Relaxed structures from a DFT study of the gas-phase oxidative addition PtCl2(CO) + N2H4 → Pt(NH2)2Cl2(CO)

They can include metastable forms and fragments. Learned potentials proposed many of the starting structures.

A free molecule (1 C, 2 Cl, 4 H, 2 N, 1 O and 1 Pt atoms, singlet), relaxed in ωB97X-D3(BJ):
11
pbc="F F F"
Pt -0.028 0.519 0.062
C 1.397 0.985 1.379
O 2.207 1.221 2.122
Cl 1.431 0.818 -1.695
Cl -1.57 0.238 1.749
N -1.456 0.504 -1.183
H -2.358 0.148 -0.892
H -1.256 0.354 -2.164
N 0.74 -1.315 0.427
H 0.979 -1.634 -0.512
H -0.089 -1.838 0.708

The reactants' complex (1 C, 2 Cl, 4 H, 2 N, 1 O and 1 Pt atoms, singlet), relaxed in ωB97X-D3(BJ):
11
pbc="F F F"
Pt -0.11 0.813 -0.475
C -1.001 2.163 -1.423
O -1.534 2.98 -1.996
Cl -0.431 -0.755 -2.13
Cl 0.327 2.173 1.321
N 0.862 -0.677 0.583
H 1.635 -1.053 0.038
H 1.264 -0.27 1.428
N 0.062 -1.814 0.982
H -0.69 -1.432 1.552
H -0.383 -2.129 0.121
